Relaxed crystal structures

Li2Cr3SbO8 (P63mc), relaxed in r2SCAN+U:
{"group": "P6_3mc", "cell": {"a": 5.855, "c": 9.517}, "sites": [["Li", "2a", 0, 0, 0], ["Li", "2b", "1/3", "2/3", 0.0877], ["Cr", "6c", 0.1707, 0.8293, 0.777], ["Sb", "2b", "1/3", "2/3", 0.5025], ["O", "2a", 0, 0, 0.1849], ["O", "2b", "1/3", "2/3", 0.8849], ["O", "6c", 0.1652, 0.8348, 0.3954], ["O", "6c", 0.4818, 0.5182, 0.6477]]}

CrTiSbO6 (P42nm), relaxed in r2SCAN+U:
{"group": "P4_2nm", "cell": {"a": 4.607, "c": 9.083}, "sites": [["Cr", "2a", 0, 0, 0], ["Ti", "2a", 0, 0, 0.3299], ["Sb", "2a", 0, 0, 0.6663], ["O", "4c", 0.1941, 0.1941, 0.4986], ["O", "4c", 0.1945, 0.1945, 0.1693], ["O", "4c", 0.1961, 0.1961, 0.8324]]}

CaLaCr2O6 (Pmn21), relaxed in r2SCAN+U:
{"group": "Pmn2_1", "cell": {"a": 7.723, "b": 5.373, "c": 5.375}, "sites": [["Ca", "2a", 0, 0.2157, 0], ["La", "2a", 0, 0.7287, 0.4919], ["Cr", "4b", 0.2496, 0.2512, 0.4942], ["O", "2a", 0, 0.2602, 0.5642], ["O", "2a", 0, 0.764, 0.9351], ["O", "4b", 0.2132, 0.4653, 0.2083], ["O", "4b", 0.2189, 0.9705, 0.2732]]}
